Relaxed structures: amorphous Hf47Al32La21 oxide

A learned potential made each cell by melting and quenching, and DFT then relaxed it at 0 K.

A cell of the glass, with its volume free (Al12Hf17La8O64), relaxed in r2SCAN+rVV10:
101
Lattice="10.9305 0 0 0 10.9305 0 0 0 10.9305" pbc="T T T"
Al 8.601 9.789 0.144
Hf 2.737 6.207 0.162
O 4.33 9.242 0.209
Hf 1.646 1.072 0.324
Hf 5.755 7.702 0.363
O 1.776 8.044 0.427
O 8.852 0.48 0.626
O 9.971 8.74 0.765
O 10.172 3.718 0.945
O 7.096 9.256 0.873
O 2.476 4.486 1.058
O 3.326 1.895 1.207
La 9.509 6.383 1.247
O 7.583 3.17 1.269
O 5.333 4.114 1.59
Al 3.759 3.493 1.72
Hf 9.114 1.993 1.8
O 3.8 6.97 1.801
Hf 3.059 8.924 1.836
O 0.294 1.477 1.884
O 2.268 10.754 1.941
O 6.337 7.165 2.282
Al 6.756 3.933 2.712
O 0.365 6.245 2.662
La 0.851 3.945 2.811
Al 3.201 1.135 2.894
O 8.252 5.135 2.986
La 6.792 9.658 3.129
La 0.03 10.277 3.247
O 4.841 0.667 3.289
O 1.644 8.552 3.284
O 4.471 8.927 3.333
O 8.657 0.528 3.43
O 3.248 2.951 3.37
O 9.684 2.971 3.592
Al 7.284 6.553 3.676
O 8.504 7.958 3.741
Hf 4.465 6.829 3.841
O 7.02 2.622 3.941
O 5.912 5.126 3.936
O 2.738 5.444 4.033
O 2.239 0.599 4.431
Al 5.766 1.549 4.465
Al 9.217 4.466 4.542
Hf 1.267 6.941 4.513
Al 9.027 1.698 4.871
O 6.132 7.38 4.93
O 10.785 5.262 4.953
O 10.538 0.712 5.185
O 1.273 3.146 5.155
O 6.162 0 5.346
Hf 3.361 3.831 5.265
O 8.221 5.823 5.309
O 3.207 7.689 5.259
O 10.86 8.357 5.33
La 3.74 9.971 5.535
Al 1.137 1.426 5.552
O 4.795 2.457 5.636
Hf 9.079 7.688 5.72
O 9.165 3.274 5.894
Hf 6.39 5.314 6.074
O 4.409 5.35 6.053
Al 0.784 4.458 6.396
O 8.298 1.04 6.609
O 1.383 6.212 6.614
O 8.023 9.072 6.689
Al 7.205 10.6 6.733
O 6.745 3.629 6.996
O 2.463 3.724 7.121
O 1.331 1.071 7.248
O 3.946 0.796 7.499
O 9.314 6.959 7.65
Hf 5.61 1.999 7.659
O 6.421 6.437 7.677
Hf 8.586 2.924 7.833
La 3.895 6.816 7.807
O 3.564 9.094 7.77
O 10.814 4.431 7.904
La 10.381 10.731 8.139
O 6.152 10.87 8.096
Hf 2.659 2.115 8.44
Hf 0.312 6.533 8.372
Hf 7.649 7.727 8.727
O 9.981 1.961 8.897
O 4.486 3.028 8.903
O 0.362 8.465 8.88
O 7.07 2.189 9.015
Hf 4.497 10.148 9.109
O 2.198 6.215 9.177
O 5.837 8.494 9.261
O 8.62 4.253 9.376
O 8.641 9.417 9.357
O 3.048 0.51 9.832
Hf 10.541 3.775 9.918
O 1.403 2.67 9.988
La 6.443 4.08 10.3
O 10.821 5.819 10.261
O 4.611 6.191 10.334
O 0.501 10.618 10.366
O 7.485 6.746 10.486
Al 0.442 8.886 10.582

A cell of the glass, with its volume free (Al12Hf18La8O66), relaxed in r2SCAN+rVV10:
104
Lattice="11.0064 0 0 0 11.0064 0 0 0 11.0064" pbc="T T T"
O 10.47 4.796 0.066
Hf 8.204 8.05 0.084
O 8.199 3.406 0.238
O 4.746 6.225 0.221
O 6.211 8.657 0.174
O 9.496 0.875 0.397
Hf 10.297 2.788 0.359
Al 3.113 9.959 0.583
O 2.056 5.436 0.719
O 4.272 0.547 0.839
Al 2.39 3.734 0.817
O 7.053 0.231 1.42
O 1.047 2.76 1.403
Hf 8.589 5.109 1.48
O 7.404 6.879 1.592
O 8.891 9.187 1.632
O 1.748 10.465 1.572
La 6.088 2.593 1.675
Hf 5.409 7.42 1.701
La 0.479 8.542 1.711
O 4.326 9.196 1.744
Al 8.78 10.943 1.679
O 10.01 6.725 1.86
Al 5.439 10.594 1.858
O 3.667 3.495 2.053
O 9.698 3.513 2.385
O 6.808 4.51 2.375
La 2.372 1.272 2.71
O 4.246 6.409 3.031
O 9.765 0.327 3.091
Al 3.858 4.696 3.329
Hf 8.496 7.738 3.287
O 6.494 8.421 3.253
O 5.259 0.538 3.354
O 8.694 5.786 3.625
La 0.154 5.116 3.732
O 1.528 7.694 3.821
O 10.19 8.743 3.868
Hf 9.638 2.209 3.989
O 7.518 2.127 4.11
O 0.716 2.526 4.205
O 2.434 5.123 4.271
Al 6.671 0.641 4.481
O 4.857 3.987 4.6
O 7.837 10.256 4.559
O 1.894 0.112 4.74
Al 9.643 10.363 4.675
Hf 3.274 7.165 4.752
La 7.133 4.673 4.943
O 4.177 9.011 4.854
O 9.551 3.835 5.122
Al 0.451 8.236 5.224
Hf 6.319 8.859 5.268
O 5.511 6.849 5.386
O 8.123 7.698 5.401
O 3.301 1.975 5.451
O 9.856 0.968 5.647
Al 1.514 1.723 5.563
Hf 3.746 10.844 5.634
O 10.766 6.573 5.803
O 5.774 10.975 5.837
O 10.703 9.676 5.98
Hf 3.809 3.772 6.345
O 1.872 7.888 6.373
O 3.38 5.933 6.498
Al 9.102 6.775 6.612
O 1.735 3.914 6.719
O 8.239 5.3 7.027
Al 10.779 0.012 7.165
O 0.884 1.464 7.205
O 6.019 8.586 7.214
La 9.755 3.173 7.301
O 5.444 4.582 7.297
Hf 1.435 6.033 7.281
O 3.174 10.266 7.344
Hf 5.165 6.634 7.36
O 3.642 2.35 8.04
O 9.606 7.577 8.084
O 10.889 5.062 8.239
O 9.323 10.922 8.173
O 7.866 2.687 8.282
O 0.438 9.812 8.443
Hf 1.803 3.087 8.677
Hf 2.262 9.139 8.685
O 3.968 7.797 8.756
Al 9.736 9.223 8.811
O 2.62 4.997 8.893
O 6.341 6.775 8.963
O 1.296 7.148 9.006
Hf 5.899 8.888 9.175
O 5.626 10.886 9.204
La 6.891 4.503 9.304
O 7.944 9.252 9.449
O 0.035 2.59 9.51
La 7.76 0.889 9.636
Hf 4.235 1.286 9.742
Hf 10.431 6.304 9.745
O 2.962 10.596 9.921
O 5.748 2.453 10.319
Hf 3.006 6.467 10.341
O 2.804 2.714 10.441
O 8.487 6.134 10.447
O 10.189 8.321 10.432
O 2.426 8.35 10.972

A cell of the glass, with its volume free (Al12Hf17La8O64), relaxed in r2SCAN+rVV10:
101
Lattice="10.9864 0 0 0 10.9864 0 0 0 10.9864" pbc="T T T"
Al 10.668 10.061 0.06
La 5.834 7.51 0.286
O 3.758 0.351 0.353
O 10.283 2.321 0.418
O 1.844 5.758 0.644
O 7.589 5.797 0.555
O 1.293 10.813 0.63
Al 7.892 10.141 0.657
O 5.229 2.771 1.126
Hf 3.929 4.38 1.178
O 7.035 0.78 1.349
Hf 0.149 6.782 1.272
O 3.693 7.83 1.266
O 9.518 10.447 1.396
O 2.233 3.176 1.729
O 7.205 8.903 1.717
Al 7.252 5.068 2.091
Hf 2.658 0.313 2.233
O 5.53 5.386 2.167
O 9.435 6.716 2.314
La 9.398 1.671 2.41
O 0.909 8.268 2.447
O 7.745 3.46 2.508
Hf 6.105 2.098 2.851
O 0.848 5.756 3.026
Hf 2.706 7.356 2.966
O 4.445 0.885 3.052
Al 1.659 4.152 3.095
O 3.268 5.251 3.063
Hf 8.092 7.971 3.176
O 2.884 9.67 3.338
O 1.15 0.769 3.461
O 10.903 3.403 3.544
O 7.372 6.105 3.613
O 4.496 7.551 4.009
O 7.289 1.223 4.217
O 5.389 3.549 4.227
Hf 5.248 5.769 4.258
La 9.969 5.489 4.395
La 0.495 9.535 4.418
O 2.139 3.079 4.469
Al 0.574 2.053 4.58
O 9.433 8.327 4.616
O 9.939 1.172 4.717
O 6.897 8.765 4.661
La 4.85 9.961 4.669
O 1.855 7.514 4.999
Hf 3.839 3.108 5.397
O 3.768 5.209 5.669
O 4.344 1.145 5.786
Hf 8.319 1.603 5.919
O 6.441 6.18 6.084
O 9.146 3.694 6.191
Hf 7.892 8.082 6.251
O 0.684 2.237 6.38
O 9.017 6.42 6.393
O 0.56 5.066 6.52
Hf 2.182 6.201 6.511
O 1.217 10.406 6.644
O 6.932 0.307 6.846
O 3.957 9.216 6.874
Al 10.736 3.587 7.016
O 7.061 2.838 7.226
Hf 7.638 5.047 7.163
O 9.406 0.718 7.35
O 4.138 3.138 7.366
O 9.259 9.09 7.37
Hf 5.347 1.411 7.481
Al 2.298 9.312 7.48
O 1.498 7.734 7.707
O 6.77 8.912 7.776
Hf 0.447 0.843 7.886
Al 5.105 9.289 8.258
O 2.866 5.585 8.361
O 10.586 2.86 8.618
Hf 8.17 10.395 8.559
O 6.349 4.68 8.714
O 4.858 0.008 8.785
O 8.446 6.076 8.763
La 10.241 7.554 8.763
Hf 4.339 4.398 9.007
Al 7.096 3.009 9.069
O 1.829 1.442 9.205
O 2.256 9.752 9.171
O 5.494 2.403 9.422
O 4.692 8.096 9.408
O 7.841 1.314 9.487
O 10.337 0.267 9.613
Al 9.492 2.013 9.869
O 8.477 3.588 9.936
La 2.658 7.403 10.103
Al 2.386 0.139 10.221
O 8.911 9.294 10.175
Al 8.663 5.266 10.31
O 3.292 3.476 10.372
O 6.597 10.155 10.384
La 1.059 3.604 10.597
O 10.341 5.678 10.623
O 4.531 5.633 10.653
Hf 5.592 0.909 10.794
O 0.274 8.314 10.818

A cell of the glass, with its volume free (Al11Hf17La7O61), relaxed in r2SCAN+rVV10:
96
Lattice="10.7817 0 0 0 10.7817 0 0 0 10.7817" pbc="T T T"
O 9.408 3.537 0.022
O 0.052 0.565 0.141
Al 4.665 1.567 0.087
O 8.123 7.541 0.359
O 6.973 4.932 0.642
O 2.119 7.514 0.753
La 6.981 9.9 0.755
O 3.24 1.911 0.936
O 6.095 1.615 1.069
Hf 0.121 4.623 1.077
Hf 3.501 6.2 1.529
O 5.458 6.921 1.534
O 0.807 2.403 1.697
O 1.02 9.51 1.761
O 1.915 4.987 1.877
Al 8.867 7.51 2.005
O 10.487 6.841 2.188
Al 1.176 7.823 2.244
O 4.497 4.513 2.252
O 8.671 9.215 2.405
Hf 0.332 0.532 2.453
Hf 6.346 5.186 2.507
O 9.772 4.297 2.717
Al 6.263 1.758 2.81
O 9.226 1.284 2.993
O 7.177 3.26 3.003
O 6.699 0.095 3.143
La 2.738 3.063 3.09
O 7.797 6.621 3.126
O 2.574 7.375 3.28
Al 8.893 2.975 3.385
O 1.829 0.871 3.734
O 5.009 1.961 3.997
Hf 8.461 10.364 4.138
O 5.438 6.035 4.253
O 10.505 10.343 4.51
O 1.393 4.026 4.784
La 10.399 5.39 4.775
Hf 6.972 7.247 4.939
La 4.333 10.501 4.932
O 0.427 7.585 4.992
Al 2.161 7.81 4.957
O 9.038 3.302 5.098
O 8.493 8.675 5.316
O 5.96 8.972 5.295
O 2.297 9.51 5.3
Al 1.24 0.263 5.496
O 3.755 3.636 5.464
Al 5.297 2.758 5.574
O 8.159 0.555 5.926
O 8.364 6.112 5.879
O 0.439 1.853 5.969
Hf 4.454 5.534 6.001
O 2.923 6.774 6.128
O 6.161 4.129 6.185
O 2.837 1.13 6.25
Hf 10.243 8.745 6.385
Hf 1.948 3.121 6.504
Hf 9.304 2.002 6.557
O 5.424 1.437 6.699
O 5.944 6.716 6.73
O 0.286 10.361 7.187
O 0.618 4.378 7.364
Hf 7.42 5.237 7.417
O 10.742 7.292 7.681
La 6.629 9.148 7.651
O 4.29 9.894 7.701
O 3.535 4.685 7.777
O 8.287 3.27 7.851
Hf 4.003 1.082 8.027
O 8.954 9.121 8.096
O 10.193 1.824 8.55
O 2.349 2.1 8.564
O 9.033 5.422 8.61
La 1.916 6.334 8.646
O 7.397 7.156 8.719
Hf 10.269 3.891 8.963
O 6.124 4.921 9.006
Al 4.466 4.379 9.211
Hf 9.991 10.636 9.167
Hf 9.43 7.317 9.3
O 2.644 8.301 9.263
Al 3.96 9.443 9.45
O 4.826 2.688 9.509
O 4.984 0.192 9.849
O 8.109 0.192 9.903
O 5.437 8.472 9.959
O 10.709 8.861 10.016
La 7.421 2.888 10.136
O 1.162 3.743 10.179
O 2.523 10.533 10.193
O 10.74 5.955 10.255
O 4.057 5.66 10.368
Hf 6.253 6.57 10.367
Hf 1.616 1.772 10.522
Al 1.583 9.046 10.664

A cell of the glass, with its volume free (Al12Hf17La8O64), relaxed in r2SCAN+rVV10:
101
Lattice="10.962 0 0 0 10.962 0 0 0 10.962" pbc="T T T"
Hf 7.268 3.985 0.328
O 6.849 1.983 0.387
O 8.796 5.383 0.391
O 10.572 7.173 0.441
Hf 8.853 1.272 0.534
O 5.792 8.633 0.453
O 4.273 2.444 0.604
Hf 2.642 3.598 0.556
Hf 1.553 6.831 1.051
O 7.58 10.711 1.111
O 3.381 8.106 1.419
O 3.015 5.442 1.491
O 10.297 0.252 1.567
O 8.884 2.823 1.766
La 5.139 6.429 1.773
O 1.049 8.927 1.932
Hf 7.453 8.855 1.874
La 5.528 0.837 2.13
O 6.446 4.287 2.136
Hf 9.419 6.388 2.105
O 1.76 3.311 2.333
O 7.413 6.871 2.277
O 9.361 8.455 2.397
Al 2.702 9.339 2.46
O 3.463 10.876 2.493
O 0.485 5.926 2.624
O 6.164 9.62 3.193
Hf 10.643 9.725 3.333
Al 1.622 4.741 3.37
La 10.03 2.17 3.738
Al 7.323 4.326 3.66
O 8.94 5.089 3.689
O 4.986 7.292 4.046
O 9.029 10.817 3.981
O 2.519 9.02 4.162
O 5.031 1.592 4.255
O 7.64 2.743 4.361
O 2.692 5.863 4.362
O 10.798 8.098 4.534
O 0.648 0.229 4.561
Al 5.808 8.746 4.685
La 3.147 0.391 4.831
O 0.785 3.909 4.784
O 6.279 5.009 5.017
Al 6.381 1.9 5.269
Hf 1.616 7.687 5.3
Hf 4.468 6.065 5.535
O 7.417 8.872 5.452
Al 8.269 10.38 5.487
O 4.717 9.783 5.681
La 9.769 5.373 5.988
O 7.236 0.652 6.109
O 10.039 1.878 6.325
Al 1.647 4.303 6.268
O 3.394 4.347 6.486
O 1.007 6.015 6.466
O 5.813 7.392 6.479
Al 6.662 4.42 6.645
O 3.293 7.39 6.648
Hf 0.281 0.364 6.656
O 5.895 2.841 6.691
O 0.966 8.993 6.748
O 9.073 7.406 6.784
O 9.496 10.129 6.757
O 2.185 0.972 6.96
Al 7.396 7.966 7.087
O 8.264 4.198 7.155
Al 10.27 8.614 7.235
Hf 4.597 8.85 7.422
O 5.524 5.265 7.705
O 1.025 3.705 7.795
La 8.217 1.896 7.913
O 6.558 9.315 8.108
Hf 4.396 3.536 8.158
La 2.071 6.324 8.649
O 3.445 9.922 8.604
O 0.372 0.202 8.732
O 7.426 6.934 8.697
O 10.293 5.489 8.795
O 4.05 1.746 8.923
O 10.345 8.26 8.935
Hf 2.293 0.716 9.104
Al 5.833 6.307 9.154
O 4.531 7.54 9.191
O 6.167 3.135 9.348
O 3.472 4.587 9.537
Hf 0.085 3.768 9.551
O 8.447 0.239 9.653
Hf 9.195 6.82 9.808
O 9.317 2.794 9.999
Hf 7.043 9.836 10.035
O 1.53 2.393 10.238
Al 5.319 1.794 10.257
O 2.028 7.889 10.286
O 5.315 10.924 10.415
Hf 3.834 9.119 10.541
O 1.152 5.04 10.741
O 6.082 5.514 10.683
La 0.057 9.625 10.721
O 8.342 8.502 10.821
O 2.362 10.524 10.785

A cell of the glass, with its volume free (Al11Hf17La7O61), relaxed in r2SCAN+rVV10:
96
Lattice="10.6722 0 0 0 10.6722 0 0 0 10.6722" pbc="T T T"
O 7.735 0.879 0.119
Al 6.498 4.364 0.251
O 2.046 6.949 0.297
O 7.065 5.989 0.43
O 4.576 7.821 0.355
Hf 9.025 9.623 0.449
Al 3.918 0.931 0.649
La 1.197 4.742 0.609
O 2.617 10.325 0.586
O 10.6 0.284 0.808
O 8.739 2.83 1.245
O 5.491 0.37 1.333
O 9.31 7.908 1.322
Hf 2.865 8.438 1.272
O 6.113 3.293 1.653
La 6.468 7.77 1.934
Hf 7.209 1.517 2.084
O 10.109 5.225 2.075
O 3.029 4.396 2.213
Hf 1.189 0.44 2.307
O 8.132 10.328 2.325
O 3.065 1.294 2.445
O 0.839 2.646 2.499
Al 4.774 4.12 2.453
O 1.421 9.104 2.642
Al 9.592 6.89 2.768
Hf 9.741 3.446 2.874
O 3.905 8.167 2.93
O 5.454 5.621 3.169
O 8.03 6.315 3.31
Al 2.503 2.984 3.408
O 8.659 1.877 3.724
O 0.463 6.714 3.831
O 6.198 1.271 3.857
O 4.33 3.213 3.91
O 9.405 8.536 3.913
La 4.436 10.51 3.948
O 0.143 0.106 4.04
O 6.264 8.899 4.073
La 3.361 6.196 4.215
Hf 8.762 10.436 4.249
Al 6.896 5.491 4.273
Hf 0.644 8.627 4.566
O 6.993 3.809 4.695
O 1.957 4.37 4.673
O 9.714 4.121 4.848
O 1.977 1.924 4.862
Al 5.666 2.581 4.981
O 2.345 9.831 5.186
Hf 0.334 5.509 5.556
O 6.699 6.322 5.827
O 4.331 1.659 5.876
Hf 8.509 2.818 5.95
O 1.745 7.372 5.939
O 7.645 10.142 5.868
O 4.515 7.447 6.039
Hf 6.417 8.479 5.991
Hf 0.958 0.594 6.062
O 9.579 1.132 6.113
O 4.195 4.746 6.159
Hf 2.805 3.206 6.343
O 10.401 9.433 6.322
O 6.683 2.212 6.55
O 4.934 9.877 6.703
Al 5.238 5.947 6.776
Hf 3.162 8.823 6.819
O 9.892 6.404 6.862
O 1.203 4.522 7.126
O 1.524 1.981 7.394
Hf 5.309 1.122 7.63
O 7.633 8.326 7.599
Hf 8.768 10.059 7.62
O 9.18 3.477 7.716
O 1.831 10.06 7.735
O 4.124 2.773 8.114
O 6.992 0.246 8.443
Al 10.653 4.221 8.372
O 5.55 6.228 8.448
La 0.655 7.482 8.365
O 3.06 7.671 8.447
O 9.643 0.776 8.857
La 8.019 6.613 9.112
O 9.633 8.859 9.265
O 2.638 4.888 9.351
O 10.328 5.639 9.407
La 1.309 0.905 9.464
O 4.739 0.533 9.617
Al 3.724 3.526 9.623
O 7.293 3.604 9.597
Hf 3.983 6.434 9.726
Hf 8.814 2.382 9.822
O 0.114 3.081 9.788
Al 6.337 10.582 10.17
O 4.781 4.595 10.578
O 7.122 9.029 10.583
O 2.998 2.325 10.658
